Relaxed structures from a DFT study of a Si dangling bond (backed by three O) near the interface of SiO2 on Si0.75Ge0.25(001) strained to Si

They can include metastable forms and reference structures, such as a clean host or a free molecule. Learned potentials proposed many of the starting structures, and made any amorphous part.

A reaction's end (ClGe20H6O69Si113, net moment 1 μB), relaxed in HSE06:
209
Lattice="10.8886 0 0 0 10.8886 0 0.5327 0.1803 30.2467" pbc="T T T"
O 2.826 8.208 0.176
O 8.328 2.727 0.288
Si 4.426 4.136 0.645
Si 1.67 7.111 0.614
Si 3.95 9.327 0.649
Si 1.303 1.304 0.733
Si 7.254 1.581 0.792
Si 7.473 7.395 0.79
Si 9.166 9.124 0.771
Si 9.436 3.798 0.878
Si 2.831 5.429 1.858
Si 2.833 0.045 1.987
Si 8.322 5.541 2.007
Si 0.11 8.211 1.987
Si 5.593 8.214 1.961
Si 5.688 2.787 2.073
Si 8.301 10.863 2.115
Si 0.052 2.617 2.196
Si 4.22 1.416 3.336
Si 1.514 4.081 3.325
Si 4.214 6.788 3.273
Si 7.001 4.163 3.422
Si 9.71 6.821 3.396
Si 1.481 9.562 3.36
Si 6.863 9.561 3.421
Si 9.62 1.29 3.537
Si 2.883 2.772 4.719
Si 2.881 8.182 4.664
Si 8.305 8.2 4.722
Ge 5.515 0.035 4.796
Si 8.318 2.768 4.793
Ge 0.153 5.419 4.768
Ge 5.535 5.458 4.761
Ge 0.131 10.829 4.853
Ge 1.545 6.844 6.138
Si 4.162 9.511 6.147
Ge 1.526 1.407 6.159
Ge 6.936 1.42 6.185
Si 4.193 4.088 6.168
Si 9.671 4.069 6.187
Ge 6.951 6.851 6.155
Si 9.615 9.487 6.202
Si 8.31 5.438 7.525
Si 2.874 5.455 7.549
Si 5.548 8.205 7.533
Si 11.009 8.161 7.535
Si 2.851 10.881 7.535
Si 11.019 2.735 7.564
Si 5.551 2.768 7.555
Si 8.298 10.895 7.552
Si 4.188 1.39 8.871
Si 9.641 1.38 8.919
Si 1.518 4.077 8.896
Si 6.955 4.092 8.9
Si 4.208 6.841 8.912
Si 9.655 6.799 8.882
Si 1.482 9.521 8.887
Si 6.921 9.544 8.896
Si 8.298 8.169 10.216
Si 2.885 2.746 10.267
Si 8.301 2.753 10.292
Ge 5.576 5.447 10.288
Ge 11.006 5.412 10.271
Si 2.851 8.208 10.274
Ge 5.527 10.919 10.268
Ge 10.998 10.866 10.293
Si 9.597 9.478 11.641
Ge 1.536 1.377 11.675
Ge 6.891 1.423 11.704
Si 4.22 4.074 11.688
Si 9.655 4.071 11.7
Ge 1.515 6.8 11.675
Ge 6.979 6.84 11.693
Si 4.164 9.576 11.678
Si 11.037 2.724 13.037
Si 10.934 8.112 13.005
Si 5.553 8.244 12.988
Si 8.224 10.824 12.98
Si 2.913 5.435 13.063
Si 8.334 5.437 13.089
Si 2.859 10.909 13.13
Si 5.532 2.789 13.157
Si 9.608 1.292 14.236
Si 1.42 9.439 14.31
Si 1.551 4.058 14.394
Si 4.267 6.894 14.36
Si 6.876 9.531 14.419
Si 6.975 4.14 14.49
Si 9.639 6.808 14.489
Si 4.179 1.425 14.553
Si 10.891 10.757 15.574
Si 8.374 2.654 15.677
Si 2.807 8.164 15.688
Ge 11.087 5.415 15.795
Ge 5.769 5.748 15.827
Si 8.257 8.218 15.796
Si 3.009 2.973 15.935
Ge 5.577 10.923 15.892
O 1.058 0.888 16.3
Si 10.069 3.622 16.959
Si 7.299 1.172 17.133
Si 4.198 4.606 17.057
Si 1.81 6.577 17.101
Si 3.96 9.616 17.083
Si 9.406 9.759 17.075
Si 0.798 2.01 17.438
O 2.304 2.626 17.431
Ge 6.931 7.177 17.499
O 3.021 5.609 17.624
O 8.365 10.913 17.624
H 3.026 10.54 17.782
O 5.022 3.99 18.316
H 9.618 4.004 18.308
O 6.808 2.033 18.427
O 1.094 7.22 18.41
O 9.987 8.967 18.388
Si 5.326 8.562 18.608
O 11.189 1.22 18.759
Si 6.309 3.419 19.093
Si 10.63 7.684 19.148
O 7.535 4.487 19.163
O 9.589 6.431 19.185
Si 8.012 6.036 19.386
O 5.932 9.839 19.46
O 4.722 7.534 19.742
Si 10.909 1.247 20.346
O 5.801 3.12 20.578
O 11.054 8.165 20.631
O 9.323 1.17 20.715
O 0.652 2.621 20.875
O 4.671 0.779 21.021
O 7.767 6.347 20.974
Si 5.642 10.386 20.962
O 0.706 10.8 20.975
O 3.233 2.902 21.295
Si 4.544 7.654 21.352
Si 4.719 2.332 21.468
Si 10.948 9.451 21.6
O 7.048 10.85 21.581
O 1.582 4.933 21.666
O 3.028 7.231 21.712
Si 8.597 0.243 21.841
Si 1.76 3.318 21.818
O 4.915 9.179 21.769
O 9.372 9.714 21.866
O 5.522 6.662 22.155
Si 7.017 6.121 22.398
Si 2.334 6.044 22.566
O 7.007 4.563 22.851
O 5.254 2.535 22.979
O 0.8 9.158 22.999
O 8.744 0.964 23.269
O 1.486 2.898 23.346
O 3.491 5.257 23.359
O 7.665 6.975 23.614
O 1.336 6.684 23.657
H 1.964 2.177 23.769
Si 6.228 3.516 23.822
Si 0.639 8.043 24.148
O 9.99 7.748 24.425
Cl 3.443 0.656 24.749
Si 8.121 1.235 24.724
O 7.241 2.587 24.665
O 5.364 4.371 24.885
Si 3.95 5.14 24.889
Si 8.566 7.237 24.929
O 7.231 10.836 25.178
O 4.128 6.626 25.504
O 1.29 8.576 25.523
O 9.367 1.482 25.722
O 2.808 4.32 25.655
O 8.736 5.849 25.757
H 2.808 10.644 25.831
O 7.974 8.397 25.901
O 5.468 8.874 25.992
Si 6.915 9.596 26.174
O 0.787 2.723 26.403
Si 4.583 7.678 26.634
Si 2.078 9.355 26.674
Si 10.183 2.275 26.859
Si 2.058 3.606 26.869
O 9.372 3.64 27.213
Si 8.982 5.217 27.227
O 3.256 8.409 27.252
O 3.12 2.647 27.62
O 5.319 4.159 27.669
O 6.956 10.217 27.676
O 5.395 6.841 27.765
O 1.097 9.985 27.774
O 1.614 4.78 27.878
O 10.19 6.055 27.938
O 5.374 1.461 28.006
O 10.354 1.208 28.08
O 7.614 5.394 28.061
Si 4.58 2.84 28.269
Si 6.033 5.461 28.337
Si 6.169 0.255 28.745
Si 0.574 5.557 28.818
Si 11.03 10.814 28.806
O 9.949 9.785 29.44
O 1.383 6.766 29.528
H 7.733 7.327 29.604
O 5.127 10.206 29.559
O 7.226 0.96 29.734
O 4.442 3.148 29.856
O 10.892 4.519 29.902
O 5.779 5.391 29.942
H 2.397 2.457 30.043
O 1.004 0.402 30.072

A reaction's end (ClGe20H6O69Si113, net moment 1 μB), relaxed in HSE06:
209
Lattice="10.8886 0 0 0 10.8886 0 0.5327 0.1803 30.2467" pbc="T T T"
Si 1.78 1.003 0.134
H 1.478 2.446 0.114
O 2.859 8.196 0.187
O 8.378 2.712 0.28
Si 1.688 7.11 0.616
Si 4.393 4.121 0.654
Si 9.164 9.102 0.749
Si 4.002 9.29 0.688
Si 7.285 1.576 0.762
Si 7.488 7.365 0.791
Si 9.499 3.772 0.857
Si 2.835 5.432 1.878
Si 2.85 0.03 1.986
Si 5.704 2.774 2.043
Si 8.363 5.514 1.989
Si 0.114 8.208 1.971
Si 5.629 8.175 1.992
Si 8.313 10.85 2.092
Si 0.057 2.674 2.281
Si 4.236 1.415 3.319
Si 4.227 6.775 3.293
Si 1.476 9.563 3.344
Si 1.539 4.1 3.362
Si 7.022 4.146 3.399
Si 9.726 6.814 3.389
Si 6.885 9.558 3.424
Si 9.635 1.265 3.525
Si 2.909 2.766 4.723
Si 2.888 8.189 4.658
Si 8.325 8.194 4.722
Ge 5.525 0.032 4.79
Si 8.332 2.755 4.78
Ge 0.163 5.434 4.79
Ge 5.56 5.438 4.759
Ge 0.142 10.82 4.856
Si 4.173 9.51 6.143
Ge 1.541 1.402 6.154
Ge 6.946 1.416 6.184
Si 4.215 4.079 6.175
Si 9.68 4.061 6.181
Ge 6.967 6.843 6.151
Ge 1.56 6.858 6.151
Si 9.629 9.48 6.207
Si 8.322 5.429 7.525
Si 2.89 5.454 7.548
Si 0.133 8.164 7.55
Si 5.559 8.199 7.527
Si 2.862 10.877 7.536
Si 0.143 2.73 7.56
Si 5.566 2.76 7.565
Si 8.307 10.89 7.551
Si 4.199 1.383 8.876
Si 9.653 1.375 8.918
Si 1.53 4.074 8.893
Si 6.968 4.087 8.905
Si 4.222 6.838 8.913
Si 9.667 6.792 8.884
Si 1.496 9.523 8.896
Si 6.931 9.537 8.895
Si 8.307 8.163 10.216
Si 2.895 2.742 10.269
Si 8.315 2.748 10.295
Ge 5.588 5.443 10.291
Ge 11.018 5.405 10.273
Si 2.864 8.204 10.278
Ge 5.538 10.91 10.271
Ge 11.008 10.866 10.298
Si 9.607 9.473 11.64
Ge 1.546 1.376 11.681
Ge 6.903 1.417 11.705
Si 4.23 4.071 11.689
Si 9.668 4.066 11.704
Ge 1.526 6.794 11.677
Ge 6.989 6.836 11.698
Si 4.175 9.57 11.684
Si 11.048 2.721 13.045
Si 10.943 8.107 13.006
Si 5.562 8.237 12.995
Si 8.235 10.817 12.982
Si 2.924 5.43 13.067
Si 8.345 5.432 13.093
Si 2.868 10.905 13.134
Si 5.542 2.785 13.157
Si 9.618 1.286 14.24
Si 1.427 9.434 14.312
Si 1.563 4.056 14.402
Si 4.274 6.887 14.368
Si 6.886 9.525 14.422
Si 6.983 4.136 14.494
Si 9.65 6.803 14.493
Si 4.188 1.424 14.555
Si 10.899 10.751 15.579
Si 8.382 2.648 15.68
Si 2.809 8.156 15.694
Ge 11.097 5.411 15.802
Ge 5.776 5.74 15.837
Si 8.266 8.211 15.8
Si 3.021 2.97 15.942
Ge 5.587 10.919 15.89
O 1.065 0.881 16.306
Si 10.078 3.616 16.962
Si 7.307 1.167 17.134
Si 4.206 4.601 17.073
Si 1.814 6.573 17.116
Si 3.965 9.615 17.077
Si 9.414 9.752 17.08
Si 0.807 2.003 17.443
O 2.312 2.62 17.436
Ge 6.94 7.172 17.506
O 3.027 5.606 17.636
O 8.373 10.907 17.628
H 3.036 10.539 17.781
O 5.026 3.987 18.336
H 9.626 4 18.311
O 6.813 2.028 18.427
O 1.094 7.211 18.427
O 9.992 8.96 18.395
Si 5.334 8.567 18.599
O 11.202 1.217 18.768
Si 6.318 3.41 19.103
O 7.543 4.479 19.172
O 9.588 6.429 19.209
Si 10.631 7.681 19.164
Si 8.011 6.028 19.402
O 5.929 9.851 19.448
O 4.731 7.544 19.738
Si 10.912 1.245 20.352
O 5.824 3.097 20.591
O 11.046 8.168 20.647
O 9.324 1.177 20.711
O 0.644 2.621 20.886
Si 5.636 10.402 20.946
O 4.643 0.78 21.009
O 7.754 6.328 20.992
O 0.701 10.798 20.985
O 3.235 2.949 21.219
Si 4.548 7.673 21.345
Si 4.695 2.335 21.45
O 1.599 4.969 21.591
Si 10.937 9.455 21.617
O 7.038 10.879 21.56
O 3.025 7.277 21.702
Si 8.588 0.257 21.835
Si 1.768 3.352 21.773
O 4.929 9.193 21.767
O 9.359 9.726 21.872
O 5.503 6.665 22.155
Si 6.99 6.106 22.409
Si 2.32 6.076 22.519
O 6.952 4.547 22.858
O 5.177 2.53 22.983
O 0.781 9.16 23.019
O 8.715 0.981 23.263
O 1.499 2.849 23.277
O 3.462 5.266 23.326
O 1.309 6.673 23.616
O 7.625 6.945 23.639
Si 6.167 3.498 23.821
H 1.946 3.255 24.024
Si 0.616 8.023 24.15
O 9.962 7.713 24.385
Si 8.074 1.225 24.714
O 7.167 2.561 24.665
O 5.302 4.355 24.888
Si 3.896 5.135 24.864
Si 8.552 7.218 24.935
O 7.195 10.81 25.148
O 2.708 4.245 25.521
O 4.04 6.588 25.539
O 1.249 8.491 25.547
Cl 2.902 10.928 25.606
O 9.307 1.495 25.719
O 8.735 5.839 25.777
O 7.983 8.393 25.902
O 5.471 8.808 25.965
Si 6.895 9.571 26.156
O 0.73 2.746 26.41
Si 4.537 7.666 26.638
Si 2.062 9.377 26.61
Si 2.012 3.624 26.838
Si 10.131 2.265 26.864
O 9.329 3.63 27.244
O 3.233 8.438 27.231
Si 8.957 5.213 27.253
O 3.103 2.701 27.572
O 6.924 10.218 27.645
O 5.311 4.135 27.689
O 1.069 9.954 27.736
O 1.613 4.853 27.795
O 5.341 6.822 27.771
O 5.34 1.452 28.04
O 10.159 6.045 27.98
O 10.316 1.171 28.052
O 7.581 5.408 28.068
Si 4.54 2.832 28.283
Si 6 5.454 28.345
Si 6.178 0.249 28.747
Si 0.584 5.565 28.807
Si 10.992 10.763 28.761
H 3.198 0.832 29.252
O 9.914 9.738 29.408
O 1.399 6.759 29.532
H 7.712 7.309 29.611
O 5.217 10.168 29.617
O 7.266 0.983 29.683
O 4.34 3.151 29.867
O 10.964 4.476 29.876
O 5.745 5.372 29.949
O 0.924 0.373 30.059
